Relaxed surfaces of InAl3N4 (Cm)

Miller indices refer to the conventional cell with roughly a = 11.9 Å, b = 3.2 Å, c = 5.6 Å, beta = 117.9°. A slab's termination, or an adsorbate's site, needn't be the most stable one. Unless it was free, the lattice is the bulk crystal's, which may come from another functional.

A (10-1) slab (12 Al, 4 In and 16 N atoms), relaxed in r2SCAN with the first 16 atoms held:
32
Lattice="3.2024 0 0 0 10.4117 0 0 0 23.803" pbc="T T F"
N 1.601 0.763 9.957
Al 1.601 2.625 10.103
Al 1.601 7.723 10.113
N 1.601 5.819 10.236
N 0 8.247 11.019
In 0 10.368 11.012
N 0 3.224 11.058
Al 0 5.195 11.05
N 0 5.949 12.745
Al 0 2.497 12.9
Al 0 7.81 12.891
N 0 0.592 13.024
N 1.601 3.02 13.806
In 1.601 5.141 13.799
N 1.601 8.409 13.846
Al 1.601 10.381 13.837
N 0 6.182 7.118
N 0 0.521 7.42
Al 0 7.865 7.636
Al 0 2.276 7.66
In 1.601 5.27 8.037
Al 1.601 0.008 8.19
N 1.601 3.082 8.188
N 1.601 8.51 8.35
N 1.601 0.743 15.608
Al 1.601 2.627 15.695
Al 1.601 7.748 15.755
N 1.601 5.847 15.89
N 0 3.279 16.385
Al 0 5.052 16.384
N 0 8.23 16.535
In 0 10.248 16.557

A (010) slab (21 Al, 7 In and 28 N atoms), relaxed in r2SCAN:
56
Lattice="5.5748 0 0 0.0764 10.4114 0 0 0 23.9472" pbc="T T F"
N 1.814 4.411 6.974
In 0.053 0.036 7.068
N 2.03 9.658 7.193
N 5.581 2.059 7.27
Al 1.68 2.69 7.445
Al 0.289 5.263 7.4
N 0.177 7.06 7.381
Al 1.762 7.917 7.507
In 2.881 5.182 8.613
N 4.58 9.63 8.653
Al 2.871 10.375 8.706
N 2.813 1.944 8.777
Al 4.658 2.611 8.769
N 4.862 4.515 8.782
N 2.887 7.289 8.839
Al 4.719 7.757 8.779
N 1.806 4.435 10.315
In 5.643 10.4 10.32
N 5.577 2.114 10.39
Al 1.87 2.56 10.398
Al 0.1 5.188 10.385
N 0.104 7.169 10.404
Al 1.953 7.851 10.416
N 2.093 9.763 10.366
N 2.83 1.957 11.974
Al 4.686 2.647 11.974
N 4.858 4.554 11.974
In 2.842 5.195 11.974
N 2.87 7.319 11.974
Al 4.729 7.77 11.974
N 4.6 9.642 11.974
Al 2.896 10.392 11.974
Al 1.87 2.56 13.549
N 0.104 7.169 13.543
Al 1.953 7.851 13.531
N 5.577 2.114 13.557
N 1.806 4.435 13.632
Al 0.1 5.188 13.562
N 2.093 9.763 13.581
In 5.643 10.4 13.627
N 2.887 7.289 15.108
N 2.813 1.944 15.17
Al 4.658 2.611 15.178
N 4.862 4.515 15.165
Al 4.719 7.757 15.169
Al 2.871 10.375 15.241
In 2.881 5.182 15.334
N 4.58 9.63 15.294
Al 1.762 7.917 16.441
Al 1.68 2.69 16.502
Al 0.289 5.263 16.547
N 0.177 7.06 16.566
N 5.581 2.059 16.677
N 2.03 9.658 16.754
In 0.053 0.036 16.879
N 1.814 4.411 16.973

A (11-1) slab (12 Al, 4 In and 16 N atoms), relaxed in r2SCAN with the first 16 atoms held:
32
Lattice="6.1009 0 0 -2.7484 5.4858 0 0 0 23.6724" pbc="T T F"
In 0.843 1.355 9.947
N 2.643 0.233 9.95
N 4.146 3.043 9.97
Al 2.474 4.087 9.966
N 1.06 3.235 10.81
N 5.485 0.208 10.949
Al 3.922 1.302 10.887
Al -0.589 4.109 10.883
N 3.484 1.588 12.727
In 1.684 2.711 12.724
N -1.115 4.398 12.747
Al 3.314 5.443 12.743
N 1.9 4.591 13.587
N 0.224 1.563 13.726
Al 4.763 2.658 13.664
Al 0.251 5.464 13.659
In -2.688 5.433 7.126
N -0.981 4.379 7.28
N 3.244 1.72 7.393
Al 1.748 2.687 7.484
N 0.185 1.863 7.915
Al 4.636 2.767 8.055
N 1.872 4.4 8.139
Al 0.285 5.474 8.07
N 2.464 0.306 15.537
N 4.257 2.974 15.48
Al 0.757 1.346 15.622
In 2.484 4.127 15.654
Al 3.989 1.263 16.128
Al -0.437 3.993 16.108
N 0.966 2.978 16.413
N 5.519 0.481 16.522

A (31-3) slab (21 Al, 7 In and 28 N atoms), relaxed in r2SCAN with the first 24 atoms held:
56
Lattice="7.5982 0 0 0.4926 7.6102 0 0 0 24.2246" pbc="T T F"
N 6.924 7.565 10.384
N 3.336 0.432 10.533
Al 5.108 1.266 10.511
Al 1.994 1.875 10.526
N 7.521 4.116 10.499
Al 1.625 4.989 10.519
In 6.076 5.669 10.493
N 2.879 3.555 10.626
N 0.858 1.845 11.992
N 5.361 2.322 12.14
Al 7.132 3.156 12.118
Al 4.018 3.766 12.133
N 1.948 6.007 12.106
Al 3.649 6.88 12.126
In 0.502 7.559 12.1
N 4.904 5.445 12.233
N 2.883 3.736 13.599
N 3.479 0.287 13.713
Al 5.181 1.16 13.733
In 2.034 1.839 13.708
N 7.385 4.212 13.748
Al 1.559 5.047 13.725
Al 6.043 5.656 13.74
N 6.928 7.335 13.84
N 2.717 3.877 7.027
In 2.073 1.928 7.191
N 3.456 0.434 7.381
N 7.017 7.396 7.375
N 7.316 4.328 7.527
Al 6.253 5.766 7.543
Al 5.164 0.939 7.613
Al 1.402 4.965 7.576
In 3.984 3.775 8.728
N 4.861 5.684 8.73
Al 0.001 0.015 8.886
N 5.475 2.245 8.901
Al 7.179 3.089 8.914
Al 3.539 7.015 8.882
N 0.87 1.683 8.968
N 1.804 6.175 8.97
N 5.495 2.2 15.28
N 4.933 5.645 15.285
N 1.803 6.125 15.35
Al 3.579 6.941 15.335
Al 7.163 3.068 15.352
In 4.052 3.761 15.395
Al 8.054 7.558 15.435
N 0.819 1.63 15.467
Al 5.098 1.005 16.639
N 3.361 0.527 16.743
Al 2.158 1.868 16.738
Al 1.498 4.778 16.655
N 7.443 4.106 16.861
N 2.742 3.552 17.027
In 6.196 5.705 16.987
N 7.011 7.584 16.992
